Relaxed crystal structures

Y3WN5 (P-43m), relaxed in r2SCAN:
{"group": "P-43m", "cell": {"a": 5.152}, "sites": [["Y", "3c", 0, 0.5, 0.5], ["W", "1a", 0, 0, 0], ["N", "1b", 0.5, 0.5, 0.5], ["N", "4e", 0.207, 0.207, 0.207]]}

Y3WN5 (P4/nmm), relaxed in r2SCAN:
{"group": "P4/nmm", "origin": 2, "cell": {"a": 7.261, "c": 5.262}, "sites": [["Y", "2c", 0.25, 0.25, 0.4419], ["Y", "4d", 0, 0, 0], ["W", "2b", 0.75, 0.25, 0.5], ["N", "2c", 0.25, 0.25, 0.8643], ["N", "8i", 0.25, 0.5499, 0.2811]]}

La3WN5 (P4/ncc), no spin, relaxed in r2SCAN:
{"group": "P4/ncc", "origin": 2, "cell": {"a": 7.081, "c": 11.641}, "sites": [["La", "8f", 0.4365, 0.5635, 0.25], ["La", "4c", 0.25, 0.25, 0.4986], ["W", "4b", 0.75, 0.25, 0], ["N", "4c", 0.25, 0.25, 0.7936], ["N", "16g", 0.4261, 0.8585, 0.4016]]}

Y3WN5 (Pnma), relaxed in r2SCAN:
{"group": "Pnma", "cell": {"a": 5.724, "b": 7.433, "c": 12.962}, "sites": [["Y", "4c", 0.2631, 0.25, 0.0947], ["Y", "8d", 0.2399, 0.029, 0.3222], ["W", "4c", 0.2855, 0.25, 0.5832], ["N", "4c", 0.0067, 0.25, 0.2286], ["N", "4c", 0.6173, 0.25, 0.5831], ["N", "4c", 0.1775, 0.25, 0.4489], ["N", "8d", 0.1741, 0.0481, 0.6508]]}

Y3WN5 (P3121), relaxed in r2SCAN:
{"group": "P3_121", "cell": {"a": 5.844, "c": 13.106}, "sites": [["Y", "3a", 0.2703, 0, "1/3"], ["Y", "6c", 0.1224, 0.4177, 0.9188], ["W", "3b", 0.3208, 0, "5/6"], ["N", "3b", 0.9803, 0, "5/6"], ["N", "6c", 0.115, 0.6254, 0.7722], ["N", "6c", 0.1329, 0.55, 0.279]]}

Y3WN5 (R-3m), relaxed in r2SCAN:
{"group": "R-3m", "cell": {"a": 6.677, "c": 80.454}, "sites": [["Y", "3a", 0, 0, 0], ["Y", "18h", 0.1721, 0.8279, 0.0324], ["Y", "18h", 0.8334, 0.1666, 0.067], ["Y", "18h", 0.4946, 0.5054, 0.1016], ["Y", "6c", 0, 0, 0.8004], ["Y", "9d", 0.5, 0, 0.5], ["W", "6c", 0, 0, 0.6757], ["W", "6c", 0, 0, 0.4004], ["W", "6c", 0, 0, 0.4761], ["W", "6c", 0, 0, 0.1254], ["N", "6c", 0, 0, 0.6525], ["N", "6c", 0, 0, 0.7516], ["N", "6c", 0, 0, 0.0491], ["N", "6c", 0, 0, 0.453], ["N", "6c", 0, 0, 0.149], ["N", "18h", 0.8231, 0.1769, 0.0164], ["N", "18h", 0.1888, 0.8112, 0.0819], ["N", "18h", 0.4781, 0.5219, 0.0521], ["N", "18h", 0.4914, 0.5086, 0.1498], ["N", "18h", 0.845, 0.155, 0.1176]]}

Y2WN4 (Fd-3m), no spin, relaxed in r2SCAN:
{"group": "Fd-3m", "origin": 2, "cell": {"a": 9.26}, "sites": [["W", "8a", 0.125, 0.125, 0.125], ["Y", "16d", 0.5, 0.5, 0.5], ["N", "32e", 0.2433, 0.2433, 0.2433]]}

Y3WN5 (C2/m), relaxed in r2SCAN:
{"group": "C2/m", "cell": {"a": 5.863, "b": 16.111, "c": 5.799, "beta": 108.13}, "sites": [["W", "4g", 0, 0.0997, 0], ["Y", "4g", 0, 0.3047, 0], ["Y", "4h", 0, 0.2014, 0.5], ["Y", "2b", 0, 0.5, 0], ["Y", "2c", 0, 0, 0.5], ["N", "4i", 0.1918, 0, 0.1892], ["N", "8j", 0.2133, 0.1941, 0.2208], ["N", "8j", 0.2116, 0.1003, 0.7819]]}

Y2WN4 (Pnma), no spin, relaxed in r2SCAN:
{"group": "Pnma", "cell": {"a": 11.461, "b": 6.895, "c": 5.461}, "sites": [["Y", "4a", 0, 0, 0], ["Y", "4c", 0.2786, 0.25, 0.991], ["W", "4c", 0.0965, 0.25, 0.4324], ["N", "4c", 0.0925, 0.25, 0.7777], ["N", "4c", 0.4511, 0.25, 0.2207], ["N", "8d", 0.1652, 0.0392, 0.2767]]}

Y3WN5 (P21/m), relaxed in r2SCAN:
{"group": "P2_1/m", "cell": {"a": 11.576, "b": 6.799, "c": 14.916, "beta": 113.28}, "sites": [["Y", "2a", 0, 0, 0], ["Y", "2e", 0.2698, 0.25, 0.9884], ["Y", "4f", 0.5922, 0, 0.1989], ["Y", "2e", 0.3227, 0.75, 0.1875], ["Y", "2e", 0.8749, 0.25, 0.1879], ["Y", "2e", 0.6203, 0.25, 0.4017], ["Y", "4f", 0.8744, -0.0043, 0.3971], ["Y", "2e", 0.1285, 0.25, 0.4004], ["Y", "4f", 0.3672, -0.005, 0.3974], ["W", "2e", 0.604, 0.25, 0.0266], ["W", "2e", 0.1848, 0.25, 0.1685], ["W", "2e", 0.039, 0.75, 0.2476], ["W", "2e", 0.6231, 0.75, 0.3921], ["N", "4f", 0.2187, 0.0384, 0.1037], ["N", "2e", 0.0093, 0.25, 0.1079], ["N", "2e", 0.4883, 0.25, 0.0842], ["N", "4f", 0.7059, 0.0397, 0.0891], ["N", "2e", 0.9691, 0.75, 0.1084], ["N", "2e", 0.4628, 0.75, 0.1105], ["N", "2e", 0.2479, 0.25, 0.3046], ["N", "2e", 0.217, 0.75, 0.295], ["N", "4f", 0.986, 0.5191, 0.2922], ["N", "2e", 0.7133, 0.75, 0.3089], ["N", "4f", 0.497, 0.5384, 0.3112], ["N", "2e", 0.7345, 0.25, 0.2997], ["N", "2e", 0.4955, 0.75, 0.5018], ["N", "4f", 0.7263, 0.5408, 0.4837], ["N", "2e", -0.0071, 0.75, 0.5143]]}

Y3WN5 (Pnma), relaxed in r2SCAN:
{"group": "Pnma", "cell": {"a": 11.845, "b": 7.28, "c": 12.83}, "sites": [["Y", "4a", 0, 0, 0], ["Y", "4b", 0, 0, 0.5], ["Y", "4c", 0.0077, 0.25, 0.2701], ["Y", "4c", 0.7691, 0.25, 0.9125], ["Y", "8d", 0.7479, 0.0298, 0.1465], ["W", "4c", 0.7447, 0.25, 0.4115], ["W", "4c", 0.0164, 0.25, 0.7463], ["N", "4c", 0.8991, 0.25, 0.4268], ["N", "4c", 0.7044, 0.25, 0.2716], ["N", "8d", 0.6906, 0.0446, 0.479], ["N", "4c", 0.1785, 0.25, 0.7505], ["N", "4c", 0.9701, 0.25, 0.8838], ["N", "8d", 0.9535, 0.0502, 0.6775], ["N", "4c", 0.9097, 0.25, 0.1188], ["N", "4c", 0.6417, 0.25, 0.0398]]}

Y3WN5 (P63mc), no spin, relaxed in r2SCAN:
{"group": "P6_3mc", "cell": {"a": 7.534, "c": 5.576}, "sites": [["Y", "6c", 0.8527, 0.1473, 0.25], ["W", "2b", "1/3", "2/3", 0.2917], ["N", "2b", "1/3", "2/3", 0.6273], ["N", "6c", 0.1983, 0.8017, 0.1851], ["N", "2a", 0, 0, 0.9919]]}

Y3WN5 (P63mc), relaxed in r2SCAN:
{"group": "P6_3mc", "cell": {"a": 14.917, "c": 5.793}, "sites": [["Y", "6c", 0.0735, 0.9265, 0], ["Y", "6c", 0.4237, 0.5763, 0.4202], ["Y", "12d", 0.0736, 0.4264, 0.8937], ["W", "2b", "1/3", "2/3", 0.9386], ["W", "6c", 0.1688, 0.8312, 0.3663], ["N", "2a", 0, 0, 0.2249], ["N", "2b", "1/3", "2/3", 0.2701], ["N", "6c", 0.098, 0.902, 0.4186], ["N", "6c", 0.1727, 0.8273, 0.0423], ["N", "6c", 0.4003, 0.5997, 0.8279], ["N", "6c", 0.4887, 0.5113, 0.1605], ["N", "12d", 0.0975, 0.3988, 0.4881]]}
